Relaxed structures: P-31m CaSb2O6(10-12) on I-4 Cu2ZnSnS4(100)

1 cell of CaSb2O6(10-12) on 1 of Cu2ZnSnS4(100), with [1-210] along [010]; the film is strained by +3.8% and +2.7% in the plane and −2.8% along its normal. The learned potential PET-MAD placed the film on the substrate, for up to three pairs of terminations. DFT then relaxed up to 6 Å on each side of the interface, with the rest of the substrate held and the rest of the film rigid, and the same atoms of each slab alone.

The interface (9 Ca, 18 Cu, 54 O, 36 S, 18 Sb, 9 Sn and 9 Zn atoms), relaxed in r2SCAN+rVV10:
153
Lattice="5.3958 0 0 0 10.7689 0 0 0 57.6" pbc="T T F"
S 1.429 9.623 6.606
S 3.938 6.584 6.67
Sn 2.661 8.156 7.919
Cu 0.255 10.191 8.312
Zn 5.148 5.97 8.37
Cu 2.686 2.675 9.137
S 1.24 1.166 9.464
S 4.138 4.163 9.516
S 1.423 6.748 9.614
S 4.058 9.38 9.594
Cu 2.729 5.372 10.891
Cu 0.019 8.05 10.875
Zn 2.709 10.719 10.888
Sn 0.029 2.676 10.979
S 4.102 6.687 12.19
S 1.262 9.462 12.228
S 1.463 4.11 12.325
S 3.975 1.28 12.353
Cu 0 0 13.617
Cu 2.698 2.692 13.617
Zn 0 5.385 13.617
Sn 2.698 8.077 13.617
S 1.393 1.3 14.887
S 3.968 4.085 14.922
S 1.305 6.684 15.044
S 4.125 9.469 15.01
Zn 2.698 0 16.315
Sn 0 2.692 16.315
Cu 2.698 5.385 16.315
Cu 0 8.077 16.315
S 4.091 6.684 17.585
S 1.27 9.469 17.62
S 4.003 1.3 17.742
S 1.428 4.085 17.707
Cu 0 0 19.012
Cu 2.698 2.692 19.012
Zn 0 5.385 19.012
Sn 2.698 8.077 19.012
S 1.393 1.3 20.283
S 3.968 4.085 20.318
S 1.305 6.684 20.44
S 4.125 9.469 20.405
Zn 2.698 0 21.71
Sn 0 2.692 21.71
Cu 2.698 5.385 21.71
Cu 0 8.077 21.71
S 4.091 6.684 22.981
S 1.27 9.469 23.015
S 4.003 1.3 23.138
S 1.428 4.085 23.103
Cu 0 0 24.408
Cu 2.698 2.692 24.408
Zn 0 5.385 24.408
Sn 2.698 8.077 24.408
S 1.371 1.334 25.691
S 3.967 4.056 25.722
S 1.333 6.644 25.822
S 4.129 9.487 25.787
Cu 0.024 8.073 27.027
Zn 2.733 0.077 27.079
Cu 2.603 5.26 27.14
Sn 0.009 2.723 27.171
S 4.162 6.571 28.203
S 1.333 9.46 28.285
S 3.973 1.354 28.621
S 1.364 4.082 28.673
Cu 5.104 10.432 29.419
Sn 2.804 8.003 29.56
Cu 2.877 2.822 29.833
Zn 5.225 5.436 29.942
O 3.853 4.477 30.899
S 4.258 9.16 31.003
S 1.439 6.743 31.145
O 2.044 2.659 31.833
Sb 2.507 4.536 32.271
O 4.285 1.067 32.744
Ca 2.58 8.86 33.127
O 0.987 5.038 33.216
O 1.603 0.107 33.291
Sb 2.659 1.812 33.557
O 3.43 3.681 33.809
O 4.627 9.379 34.11
Sb 5.317 0.515 34.316
O 0.976 2.194 34.611
O 1.559 7.865 34.901
Ca 5.345 4.415 35.044
O 3.631 1.169 35.212
O 4.249 6.835 35.404
Sb 5.269 8.54 35.787
O 0.61 10.406 35.993
O 1.89 5.311 36.239
Sb 2.582 7.181 36.476
O 3.567 8.91 36.787
O 4.252 3.781 37.041
Ca 2.571 0.47 37.178
O 0.884 7.835 37.352
O 1.575 2.729 37.601
Sb 2.562 4.466 37.906
O 3.262 6.347 38.154
O 4.569 1.209 38.368
Sb 5.269 3.09 38.616
O 0.86 4.824 38.923
O 1.557 10.432 39.161
Ca 5.266 7.091 39.325
O 3.576 3.754 39.486
O 4.273 9.358 39.727
Sb 5.26 0.326 40.031
O 0.564 2.208 40.28
O 1.871 7.839 40.494
Sb 2.571 9.719 40.741
O 3.558 0.685 41.048
O 4.255 6.293 41.286
Ca 2.568 2.951 41.45
O 0.878 10.383 41.612
O 1.575 5.218 41.852
Sb 2.562 6.956 42.157
O 3.262 8.837 42.405
O 4.569 3.699 42.619
Sb 5.269 5.579 42.867
O 0.86 7.314 43.174
O 1.557 2.153 43.412
Ca 5.266 9.581 43.576
O 3.576 6.244 43.737
O 4.273 1.079 43.978
Sb 5.26 2.816 44.282
O 0.564 4.697 44.531
O 1.871 10.328 44.745
Sb 2.571 1.44 44.992
O 3.558 3.174 45.3
O 4.255 8.782 45.538
Ca 2.55 5.434 45.769
O 0.893 2.133 45.852
O 1.565 7.727 46.15
Sb 2.558 9.466 46.401
O 3.267 0.566 46.648
O 4.515 6.274 46.986
Sb 5.256 8.125 47.15
O 0.894 9.828 47.475
Ca 5.232 1.49 47.798
O 1.464 4.79 47.765
O 3.562 8.82 48.004
O 4.152 3.731 48.358
Sb 5.169 5.424 48.7
O 1.836 2.167 48.813
O 0.459 7.352 48.907
Sb 2.445 4.073 49.391
O 4.528 0.736 49.716
O 3.456 5.831 49.698
Ca 2.392 8.196 49.817
Sb 2.796 1.153 50.198
O 0.819 4.797 50.247
O 2.031 10.295 50.694
O 2.926 2.944 50.991

The strained slab of P-31m CaSb2O6(10-12) alone (9 Ca, 54 O and 18 Sb atoms), relaxed in r2SCAN+rVV10:
81
Lattice="5.3958 0 0 0 10.7689 0 0 0 33.6" pbc="T T F"
O 2.235 2.899 7.266
O 3.132 6.302 7.541
O 4.341 1.055 8.014
Sb 2.368 4.687 8.056
Ca 2.783 8.409 8.408
O 1.7 0.032 8.553
O 0.647 5.107 8.551
Sb 2.719 1.776 8.87
O 4.706 9.276 9.339
O 3.328 3.679 9.443
Sb 5.389 0.433 9.555
O 1.011 2.117 9.902
O 1.605 7.807 10.229
O 3.702 1.069 10.49
Ca 5.324 4.364 10.463
O 4.267 6.8 10.756
Sb 5.305 8.496 11.085
O 0.64 10.346 11.265
O 1.907 5.292 11.594
Sb 2.61 7.161 11.834
O 3.604 8.895 12.092
O 4.258 3.737 12.405
Ca 2.605 0.432 12.479
O 0.906 7.817 12.679
O 1.593 2.698 12.954
Sb 2.579 4.435 13.259
O 3.279 6.316 13.508
O 4.586 1.178 13.721
Sb 5.286 3.059 13.969
O 0.878 4.793 14.276
O 1.575 10.401 14.514
Ca 5.283 7.06 14.678
O 3.594 3.723 14.84
O 4.29 9.327 15.08
Sb 5.277 0.295 15.385
O 0.582 2.177 15.633
O 1.888 7.808 15.847
Sb 2.588 9.688 16.095
O 3.576 0.654 16.402
O 4.273 6.262 16.64
Ca 2.586 2.921 16.803
O 0.896 10.352 16.965
O 1.593 5.188 17.206
Sb 2.579 6.925 17.51
O 3.279 8.806 17.759
O 4.586 3.668 17.973
Sb 5.286 5.548 18.22
O 0.878 7.283 18.527
O 1.575 2.122 18.765
Ca 5.283 9.55 18.929
O 3.594 6.213 19.091
O 4.29 1.048 19.331
Sb 5.277 2.785 19.636
O 0.582 4.666 19.884
O 1.888 10.297 20.098
Sb 2.588 1.409 20.346
O 3.576 3.144 20.653
O 4.273 8.751 20.891
Ca 2.567 5.403 21.122
O 0.911 2.102 21.205
O 1.583 7.696 21.504
Sb 2.575 9.436 21.755
O 3.284 0.535 22.001
O 4.533 6.243 22.339
Sb 5.273 8.094 22.503
O 0.911 9.797 22.828
O 1.481 4.759 23.118
Ca 5.25 1.459 23.152
O 3.58 8.789 23.357
O 4.169 3.7 23.711
Sb 5.187 5.393 24.054
O 1.854 2.136 24.166
O 0.477 7.321 24.26
Sb 2.462 4.042 24.744
O 4.546 0.706 25.069
O 3.474 5.8 25.051
Ca 2.409 8.165 25.17
Sb 2.814 1.122 25.552
O 0.836 4.766 25.6
O 2.048 10.264 26.047
O 2.944 2.913 26.344

The interface (9 Ca, 18 Cu, 54 O, 36 S, 18 Sb, 9 Sn and 9 Zn atoms), relaxed in r2SCAN+rVV10:
153
Lattice="5.3958 0 0 0 10.7689 0 0 0 57.6" pbc="T T F"
S 1.843 4.797 6.947
S 3.369 6.274 7.051
Sn 2.123 8.341 8.162
Zn 5.387 5.524 8.337
Cu 2.264 3.329 8.537
Cu 0.347 10.395 8.927
S 1.499 1.409 9.47
S 4.068 4.079 9.623
S 4.008 9.297 9.635
S 1.252 6.74 9.846
Cu 2.706 5.37 10.941
Zn 2.773 10.751 10.934
Sn 0.036 2.68 11.025
Cu 5.345 8.118 11.088
S 4.066 6.667 12.292
S 1.294 9.521 12.303
S 4.011 1.289 12.418
S 1.458 4.083 12.401
Cu 0 0 13.698
Cu 2.698 2.692 13.698
Zn 0 5.385 13.698
Sn 2.698 8.077 13.698
S 1.393 1.3 14.968
S 3.968 4.085 15.003
S 1.305 6.684 15.125
S 4.125 9.469 15.091
Zn 2.698 0 16.396
Sn 0 2.692 16.396
Cu 2.698 5.385 16.396
Cu 0 8.077 16.396
S 4.091 6.684 17.666
S 1.27 9.469 17.701
S 4.003 1.3 17.823
S 1.428 4.085 17.789
Cu 0 0 19.094
Cu 2.698 2.692 19.094
Zn 0 5.385 19.094
Sn 2.698 8.077 19.094
S 1.393 1.3 20.364
S 3.968 4.085 20.399
S 1.305 6.684 20.521
S 4.125 9.469 20.486
Zn 2.698 0 21.791
Sn 0 2.692 21.791
Cu 2.698 5.385 21.791
Cu 0 8.077 21.791
S 4.091 6.684 23.062
S 1.27 9.469 23.097
S 4.003 1.3 23.219
S 1.428 4.085 23.184
Cu 0 0 24.489
Cu 2.698 2.692 24.489
Zn 0 5.385 24.489
Sn 2.698 8.077 24.489
S 1.435 1.221 25.711
S 3.923 4.129 25.792
S 1.291 6.734 25.937
S 4.151 9.459 25.89
Sn 5.374 2.619 27.027
Cu 2.753 5.506 27.246
Zn 2.626 10.627 27.194
Cu 0.126 8.181 27.303
S 1.318 4.069 28.385
S 3.932 1.277 28.49
S 4.009 6.988 28.486
S 1.388 9.464 28.785
Cu 2.987 3.066 29.413
Zn 5.251 5.466 29.585
Cu 5.179 10.632 29.729
Sn 2.762 8.148 30.444
S 1.711 6.003 30.835
S 3.875 4.179 31.052
O 4.311 9.339 31.255
Sb 4.897 1.363 31.773
O 5.31 3.357 31.766
O 1.576 8.556 32.374
O 3.24 1.502 32.612
Ca 5.344 5.344 32.939
O 4.18 7.38 33.058
Sb 5.156 9.155 33.109
O 0.367 0.246 33.296
O 1.842 6.033 33.886
Sb 2.505 7.896 34.07
O 3.523 9.572 34.248
Ca 2.433 1.047 34.578
O 4.107 4.487 34.644
O 0.766 8.553 34.781
O 1.418 3.488 35.093
Sb 2.454 5.171 35.549
O 3.161 7.058 35.776
O 4.46 1.915 35.902
Sb 5.15 3.786 36.175
O 0.733 5.524 36.515
O 1.431 0.376 36.699
Ca 5.156 7.862 36.853
O 3.465 4.443 37.088
O 4.15 10.091 37.271
Sb 5.137 1.059 37.576
O 0.441 2.94 37.825
O 1.748 8.571 38.038
Sb 2.448 10.451 38.286
O 3.435 1.417 38.593
O 4.132 7.025 38.831
Ca 2.445 3.684 38.995
O 0.756 0.347 39.157
O 1.452 5.951 39.397
Sb 2.439 7.688 39.702
O 3.139 9.569 39.95
O 4.446 4.431 40.164
Sb 5.146 6.312 40.412
O 0.737 8.047 40.719
O 1.434 2.886 40.957
Ca 5.143 10.313 41.12
O 3.453 6.976 41.282
O 4.15 1.811 41.522
Sb 5.137 3.549 41.827
O 0.441 5.43 42.076
O 1.748 0.292 42.289
Sb 2.448 2.172 42.537
O 3.435 3.907 42.844
O 4.132 9.515 43.082
Ca 2.445 6.174 43.246
O 0.756 2.837 43.408
O 1.452 8.441 43.648
Sb 2.439 10.178 43.953
O 3.139 1.29 44.201
O 4.446 6.921 44.415
Sb 5.146 8.802 44.663
O 0.737 10.536 44.97
O 1.434 5.375 45.208
Ca 5.125 2.027 45.439
O 3.468 9.495 45.522
O 4.14 4.319 45.821
Sb 5.133 6.059 46.072
O 0.446 7.928 46.318
O 1.695 2.867 46.656
Sb 2.435 4.718 46.82
O 3.469 6.421 47.145
O 4.039 1.383 47.435
Ca 2.411 8.852 47.469
O 0.741 5.413 47.674
O 1.331 0.324 48.028
Sb 2.349 2.017 48.371
O 4.412 9.528 48.483
O 3.034 3.945 48.577
Sb 5.019 0.666 49.061
O 0.635 2.424 49.368
O 1.708 8.098 49.386
Ca 4.967 4.789 49.487
O 3.394 1.39 49.917
Sb 5.371 8.515 49.868
O 4.606 6.888 50.364
O 0.106 10.306 50.661
